Relaxed point defects in Bi3O2Se3 (I4/mmm)

Each is one defect in a periodic cell, named by the atoms that it adds and removes. Nearby atoms may have rearranged, and its site needn't be the most stable one. Unless it was free, the lattice is the bulk crystal's, which may come from another functional.

One Bi vacancy (Bi47O32Se48, charge -3), loosely relaxed in r2SCAN+rVV10:
127
Lattice="8.0349 -8.0349 0 8.0349 8.0349 0 6.0262 2.0087 22.3652" pbc="T T T"
Se 6.026 -2.007 1.147
Se 10.043 -2.008 1.147
Se 6.026 2.011 1.146
Se 10.043 2.014 1.148
Se 10.039 -6.026 1.161
Se 14.063 -1.999 1.161
Se 14.063 2.008 1.159
Se 10.041 6.033 1.162
Bi 8.035 -3.997 2.634
Bi 4.036 0.004 2.633
Bi 12.035 0.004 2.635
Bi 16.069 0.004 2.576
Bi 8.035 4.005 2.633
Bi 12.052 -4.014 2.68
Bi 8.035 0.004 2.656
Bi 12.052 4.022 2.68
O 8.036 -6.018 3.801
O 4.043 -1.994 3.838
O 8.035 -2.004 3.846
O 12.028 -1.995 3.839
O 2.018 0.002 3.811
O 14.052 0.002 3.812
O 4.042 2.001 3.839
O 8.034 2.011 3.846
O 12.03 2.002 3.84
O 8.036 6.025 3.802
O 6.037 -4 3.855
O 10.033 -4 3.855
O 6.03 0.004 3.862
O 10.04 0.004 3.862
O 6.037 4.006 3.854
O 10.033 4.005 3.854
Bi 5.994 -2.036 5.089
Bi 10.075 -2.036 5.089
Bi 5.993 2.044 5.09
Bi 10.076 2.044 5.089
Bi 9.947 -6.119 5.162
Bi 14.157 -1.912 5.161
Bi 14.156 1.92 5.159
Bi 9.945 6.127 5.164
Se 8.039 -4.074 6.542
Se 3.973 0 6.539
Se 8.031 0.005 6.55
Se 12.099 0.002 6.537
Se 16.07 0.002 6.546
Se 8.037 4.078 6.541
Se 12.05 -4.011 6.588
Se 12.054 4.022 6.585
Bi 8.042 -4.179 9.21
Bi 3.883 0.002 9.211
Bi 8.038 0 9.197
Bi 12.176 -0.002 9.212
Bi 8.035 4.174 9.208
Bi 12.044 -4.016 9.281
Bi 12.047 4.012 9.28
Se 10.013 -6.082 9.806
Se 6.038 -2.035 9.758
Se 10.024 -2.031 9.761
Se 14.094 -1.961 9.811
Se 14.097 1.949 9.801
Se 6.038 2.03 9.759
Se 10.022 2.03 9.761
Se 10.005 6.079 9.811
Se 16.067 0.002 12.487
Se 12.052 -4.016 12.689
Se 8.034 0.002 12.68
Se 12.044 0.001 12.665
Se 8.034 4.031 12.663
Se 12.052 4.02 12.69
Se 16.064 4.01 12.665
Se 12.06 8.037 12.661
Bi 10.044 -2.014 13.132
Bi 14.071 -1.983 13.082
Bi 6.024 2.015 13.136
Bi 10.046 2.012 13.134
Bi 14.073 1.984 13.081
Bi 18.061 1.987 13.077
Bi 14.06 6.021 13.137
Bi 10.029 6.052 13.081
Se 10.044 -2.014 15.811
Se 14.073 -1.996 15.788
Se 6.025 2.007 15.812
Se 10.042 2.009 15.811
Se 14.079 1.99 15.789
Se 18.067 1.99 15.787
Se 10.029 6.042 15.789
Se 14.062 6.02 15.812
Bi 12.053 -4.021 17.263
Bi 8.036 -0.004 17.272
Bi 12.069 -0.003 17.262
Bi 16.071 -0.003 17.254
Bi 8.036 4.031 17.263
Bi 12.053 4.014 17.262
Bi 16.072 3.999 17.263
Bi 12.038 8.031 17.263
O 14.059 -4.02 18.513
O 12.053 -2.013 18.499
O 16.07 -2.014 18.505
O 10.043 -0.004 18.515
O 14.057 -0.005 18.516
O 18.083 -0.004 18.518
O 8.034 2.008 18.501
O 12.051 2.008 18.497
O 16.072 2.008 18.504
O 20.088 2.008 18.499
O 10.044 4.017 18.513
O 14.059 4.014 18.51
O 18.081 4.013 18.513
O 12.052 6.023 18.499
O 16.071 6.022 18.501
O 14.061 8.033 18.516
Bi 10.043 -2.012 19.743
Bi 14.06 -2.012 19.746
Bi 6.027 2.005 19.739
Bi 10.044 2.005 19.741
Bi 14.061 2.005 19.746
Bi 18.079 2.005 19.746
Bi 10.045 6.022 19.747
Bi 14.062 6.021 19.741
Se 12.05 -4.018 21.178
Se 8.036 -0.004 21.18
Se 12.057 0.003 21.167
Se 16.065 0.002 21.166
Se 8.035 4.017 21.179
Se 12.059 4.008 21.166
Se 16.064 4.006 21.168
Se 12.051 8.032 21.179

One Bi vacancy (Bi47O32Se48, charge -2, atomic moments summing to 0.7 μB), relaxed in r2SCAN+rVV10:
127
Lattice="8.0349 -8.0349 0 8.0349 8.0349 0 6.0262 2.0087 22.3652" pbc="T T T"
Se 6.028 -1.992 1.125
Se 10.049 -1.993 1.125
Se 6.023 2.001 1.124
Se 10.046 2.002 1.123
Se 9.912 -6.121 1.169
Se 14.187 -1.911 1.17
Se 14.196 1.909 1.17
Se 9.918 6.132 1.168
Bi 8.035 -4.056 2.591
Bi 12.054 -4.012 2.559
Bi 3.95 0.004 2.592
Bi 8.036 0.005 2.604
Bi 12.123 0.005 2.593
Bi 12.054 4.023 2.56
Bi 8.037 4.068 2.589
O 5.994 -3.993 3.79
O 10.078 -3.993 3.79
O 4.029 -2.035 3.776
O 8.037 -2.002 3.82
O 12.045 -2.033 3.777
O 6.006 0.004 3.819
O 10.066 0.004 3.818
O 4.027 2.042 3.776
O 8.036 2.013 3.818
O 12.046 2.043 3.778
O 5.993 4.002 3.787
O 10.08 4.001 3.787
O 8.036 -5.847 3.895
O 2.177 0.003 3.916
O 13.896 0.004 3.917
O 8.037 5.854 3.898
Bi 9.982 -6.075 4.98
Bi 6.003 -2.019 5.02
Bi 10.069 -2.019 5.02
Bi 14.125 -1.953 4.98
Bi 6.001 2.028 5.019
Bi 10.069 2.028 5.019
Bi 14.123 1.961 4.981
Bi 9.984 6.083 4.981
Se 12.053 -4.014 6.532
Se 8.035 0.006 6.53
Se 16.07 0.003 6.504
Se 12.053 4.02 6.533
Se 8.034 -3.971 6.579
Se 4.058 0.004 6.578
Se 12.017 0.008 6.581
Se 8.038 3.976 6.575
Bi 12.058 -4.019 9.137
Bi 8.037 -0.001 9.139
Bi 12.055 4.018 9.137
Bi 8.035 -4.003 9.183
Bi 4.034 0.001 9.183
Bi 12.043 0 9.186
Bi 16.07 0 9.153
Bi 8.036 4.002 9.179
Se 10.041 -6.029 9.778
Se 6.026 -2.012 9.803
Se 10.048 -2.015 9.803
Se 14.066 -2.011 9.779
Se 6.029 2.004 9.803
Se 10.047 2.006 9.804
Se 14.065 2.007 9.779
Se 10.041 6.026 9.777
Se 12.052 -4.015 12.67
Se 8.036 0.003 12.673
Se 12.053 0.002 12.686
Se 16.068 0.003 12.653
Se 8.035 4.018 12.683
Se 12.053 4.022 12.673
Se 16.071 4.02 12.685
Se 12.053 8.036 12.682
Bi 10.045 -2.007 13.193
Bi 14.06 -2.007 13.184
Bi 6.023 2.006 13.188
Bi 10.044 2.007 13.192
Bi 14.059 2.006 13.182
Bi 18.079 2.005 13.185
Bi 10.042 6.029 13.185
Bi 14.06 6.028 13.191
Se 10.043 -2.013 15.841
Se 14.061 -2.01 15.835
Se 6.026 2.004 15.838
Se 10.039 2.006 15.841
Se 14.062 2.006 15.834
Se 18.08 2.006 15.835
Se 10.042 6.024 15.835
Se 14.061 6.021 15.841
Bi 12.055 -4.022 17.305
Bi 8.03 -0.001 17.304
Bi 12.05 -0.002 17.294
Bi 16.071 -0.002 17.295
Bi 8.031 4.013 17.304
Bi 12.05 4.014 17.295
Bi 16.071 4.014 17.295
Bi 12.056 8.034 17.302
O 14.06 -4.022 18.546
O 12.049 -2.012 18.523
O 16.072 -2.011 18.523
O 10.037 -0.001 18.538
O 14.06 -0.002 18.525
O 18.083 0 18.537
O 8.023 2.006 18.531
O 12.042 2.007 18.518
O 16.079 2.007 18.518
O 20.097 2.006 18.53
O 10.037 4.013 18.538
O 14.059 4.014 18.525
O 18.084 4.012 18.538
O 12.048 6.025 18.523
O 16.071 6.025 18.524
O 14.06 8.035 18.547
Bi 10.041 -2.01 19.77
Bi 14.06 -2.003 19.776
Bi 6.025 2.006 19.776
Bi 10.047 2.005 19.777
Bi 14.06 2.005 19.772
Bi 18.073 2.005 19.777
Bi 10.044 6.024 19.77
Bi 14.06 6.014 19.777
Se 12.037 -3.987 21.22
Se 8.043 -0.036 21.217
Se 12.057 0.008 21.156
Se 16.064 0.006 21.156
Se 8.044 4.047 21.218
Se 12.058 4.002 21.155
Se 16.062 4.004 21.154
Se 12.044 8.001 21.218

One Bi vacancy (Bi47O32Se48, atomic moments summing to 0.7 μB), loosely relaxed in r2SCAN+rVV10:
127
Lattice="8.0349 -8.0349 0 8.0349 8.0349 0 6.0262 2.0087 22.3652" pbc="T T T"
Se 9.07 -7.119 1.109
Se 6.123 -1.964 1.127
Se 10.109 -1.982 1.13
Se 14.287 1.908 1.12
Se 6.118 2.027 1.13
Se 10.165 2.075 1.116
Se 9.846 6.551 1.111
Se 14.142 -1.964 1.174
Bi 12.196 -3.936 2.572
Bi 8.167 0.05 2.606
Bi 12.2 -0.008 2.61
Bi 8.08 4.067 2.642
Bi 8.103 -3.947 2.666
Bi 4.173 0.023 2.679
Bi 12.185 4.044 2.653
O 8.088 -5.855 3.842
O 6.1 -3.96 3.813
O 10.133 -3.991 3.783
O 4.144 -1.994 3.804
O 8.108 -1.992 3.831
O 12.117 -2.032 3.782
O 2.239 -0.014 3.839
O 10.151 0.029 3.837
O 4.107 2.046 3.788
O 8.112 2.082 3.823
O 12.153 2.088 3.779
O 6.068 4.024 3.788
O 10.176 4.066 3.774
O 6.113 0.029 3.859
O 13.972 0.008 3.928
O 8.1 5.868 3.925
Bi 10.059 -6.073 4.925
Bi 14.228 -1.909 5.041
Bi 14.231 1.95 5.01
Bi 10.165 2.062 5.05
Bi 10.063 6.111 4.99
Bi 6.105 -1.986 5.121
Bi 10.161 -2.016 5.069
Bi 6.078 2.058 5.089
Se 12.103 -4.011 6.515
Se 8.117 0.031 6.511
Se 16.134 0.01 6.506
Se 12.134 4.045 6.525
Se 8.113 -3.957 6.563
Se 4.132 0.021 6.567
Se 12.071 0.029 6.567
Se 8.109 3.985 6.575
Bi 12.081 -4.011 9.146
Bi 8.069 -3.998 9.192
Bi 4.058 0.007 9.196
Bi 8.071 0.012 9.155
Bi 12.072 0.011 9.201
Bi 16.096 0.004 9.178
Bi 8.069 4.014 9.205
Bi 12.085 4.029 9.153
Se 14.081 -2.002 9.746
Se 10.059 -6.025 9.765
Se 6.046 -2.002 9.768
Se 10.065 -2.004 9.779
Se 6.043 2.014 9.771
Se 10.067 2.011 9.79
Se 14.085 2.016 9.764
Se 10.059 6.035 9.76
Se 16.056 0.006 12.641
Se 12.038 -4.014 12.654
Se 8.022 0.004 12.655
Se 12.04 0.006 12.675
Se 8.02 4.018 12.671
Se 12.042 4.02 12.656
Se 16.057 4.024 12.667
Se 12.038 8.037 12.666
Bi 10.025 -2.005 13.175
Bi 14.037 -2.008 13.165
Bi 5.998 2.003 13.162
Bi 10.024 2.007 13.173
Bi 14.038 2.007 13.171
Bi 18.058 2.006 13.168
Bi 10.02 6.022 13.17
Bi 14.036 6.027 13.173
Se 9.997 -2.014 15.838
Se 14.02 -2.01 15.831
Se 5.969 1.994 15.827
Se 10.007 2.002 15.838
Se 14.028 2.007 15.843
Se 18.014 1.995 15.835
Se 9.992 6.011 15.836
Se 14.011 6.006 15.839
Bi 11.992 -0.006 17.246
Bi 11.99 -4.047 17.258
Bi 7.957 -0.012 17.276
Bi 16 -0.022 17.28
Bi 7.978 4.011 17.306
Bi 11.979 3.999 17.271
Bi 15.997 4.008 17.286
Bi 11.996 8.039 17.251
O 13.99 -4.033 18.527
O 11.998 -2.016 18.509
O 16.008 -2.039 18.545
O 9.994 -0.005 18.521
O 14.003 -0.024 18.523
O 18.029 -0.037 18.535
O 7.969 1.991 18.521
O 11.993 1.995 18.507
O 16.024 1.997 18.507
O 20.009 1.994 18.491
O 14.003 4.025 18.525
O 18.042 4.023 18.536
O 11.972 6.018 18.523
O 16.019 6.043 18.537
O 13.992 8.014 18.51
O 9.975 4.001 18.552
Bi 9.99 -2.039 19.714
Bi 13.957 -1.994 19.73
Bi 5.946 1.997 19.715
Bi 10.008 1.967 19.722
Bi 10.019 6.062 19.739
Bi 13.994 1.996 19.772
Bi 17.996 1.984 19.763
Bi 13.961 6.002 19.754
Se 11.959 -4.014 21.205
Se 7.972 0.002 21.242
Se 12.022 0.012 21.16
Se 15.995 -0.005 21.164
Se 12.006 3.987 21.167
Se 16.015 4.009 21.156
Se 11.957 8.006 21.206
Se 7.861 3.843 21.522

One Bi vacancy (Bi47O32Se48, charge +2, atomic moments summing to 0.7 μB), relaxed in r2SCAN+rVV10:
127
Lattice="8.0349 -8.0349 0 8.0349 8.0349 0 6.0262 2.0087 22.3652" pbc="T T T"
Se 6.054 -2.027 1.125
Se 10.029 -2.029 1.125
Se 1.734 -1.259 1.132
Se 14.345 -1.261 1.13
Se 1.733 1.255 1.131
Se 14.351 1.253 1.129
Se 6.052 2.032 1.124
Se 10.028 2.037 1.127
Bi 8.039 0.005 2.635
Bi 8.039 -4.029 2.7
Bi 12.055 -4.015 2.703
Bi 4.18 0.002 2.725
Bi 11.899 0.005 2.725
Bi 8.037 4.036 2.701
Bi 12.056 4.022 2.703
O 6.005 -4.066 3.789
O 10.071 -4.068 3.79
O 4.09 -2.056 3.83
O 8.039 -2.115 3.83
O 11.987 -2.055 3.829
O 2.198 0.003 3.829
O 13.879 0.003 3.83
O 4.088 2.061 3.829
O 8.038 2.122 3.83
O 11.988 2.063 3.829
O 6.003 4.073 3.79
O 10.071 4.076 3.79
O 8.038 -5.879 3.918
O 6.104 0.003 3.939
O 9.974 0.004 3.94
O 8.037 5.885 3.921
Bi 9.974 -6.127 5.012
Bi 14.136 -1.902 5.012
Bi 14.138 1.91 5.011
Bi 9.972 6.133 5.012
Bi 6.029 -2.056 5.172
Bi 10.048 -2.055 5.173
Bi 6.027 2.063 5.172
Bi 10.048 2.063 5.172
Se 12.054 -4.016 6.53
Se 8.037 0.003 6.528
Se 16.07 0.004 6.506
Se 12.055 4.019 6.531
Se 8.033 -4.003 6.59
Se 4.115 0.004 6.56
Se 11.962 0.002 6.558
Se 8.038 4.009 6.587
Bi 8.042 -4.005 9.223
Bi 12.05 -4.01 9.162
Bi 4.033 -0.002 9.201
Bi 8.043 -0.002 9.18
Bi 12.033 -0.001 9.199
Bi 16.077 -0.002 9.189
Bi 8.043 4.02 9.221
Bi 12.052 4.024 9.163
Se 10.044 -6.032 9.759
Se 6.027 -2.007 9.774
Se 10.046 -2.007 9.778
Se 14.064 -2.001 9.755
Se 6.027 2.01 9.769
Se 10.046 2.01 9.776
Se 14.065 2.003 9.766
Se 10.044 6.034 9.762
Se 12.052 -4.015 12.646
Se 8.037 0.005 12.645
Se 16.068 0.004 12.627
Se 12.055 4.02 12.644
Se 12.052 0.004 12.651
Se 8.035 4.02 12.668
Se 16.065 4.022 12.666
Se 12.05 8.041 12.652
Bi 6.018 2.008 13.15
Bi 10.049 -2.009 13.168
Bi 14.052 -2.011 13.154
Bi 10.055 2.01 13.162
Bi 14.052 2.008 13.161
Bi 18.078 2.01 13.153
Bi 10.051 6.026 13.16
Bi 14.052 6.031 13.164
Se 10.042 -2.011 15.83
Se 14.06 -2.004 15.82
Se 6.026 2.004 15.815
Se 10.069 2.006 15.829
Se 14.06 2.006 15.838
Se 18.045 2.003 15.821
Se 10.043 6.027 15.824
Se 14.06 6.024 15.828
Bi 12.053 -4.037 17.233
Bi 8.028 0.012 17.235
Bi 12.057 -0.005 17.219
Bi 16.06 -0.004 17.222
Bi 8.028 3.999 17.234
Bi 12.056 4.014 17.222
Bi 16.059 4.014 17.221
Bi 12.053 8.047 17.233
O 14.058 -4.021 18.484
O 12.044 -2.048 18.527
O 16.073 -2.048 18.528
O 14.058 -0.054 18.512
O 10.048 -0.027 18.514
O 18.069 -0.028 18.513
O 8.06 2.006 18.482
O 12.067 2.006 18.469
O 16.05 2.006 18.469
O 20.055 2.006 18.48
O 10.047 4.038 18.513
O 18.07 4.038 18.513
O 14.058 4.064 18.512
O 12.043 6.058 18.528
O 16.073 6.058 18.529
O 14.059 8.032 18.487
Bi 10.041 -2.012 19.663
Bi 14.057 -1.98 19.69
Bi 6.022 2.006 19.651
Bi 10.098 2.004 19.689
Bi 18.016 2.005 19.69
Bi 10.04 6.022 19.663
Bi 14.057 5.99 19.691
Bi 14.057 2.005 19.759
Se 12.079 0.016 21.161
Se 16.037 0.016 21.161
Se 12.081 3.996 21.159
Se 16.042 4.001 21.163
Se 12.043 -4.148 21.324
Se 8.032 0.123 21.325
Se 8.035 3.888 21.323
Se 12.04 8.158 21.326
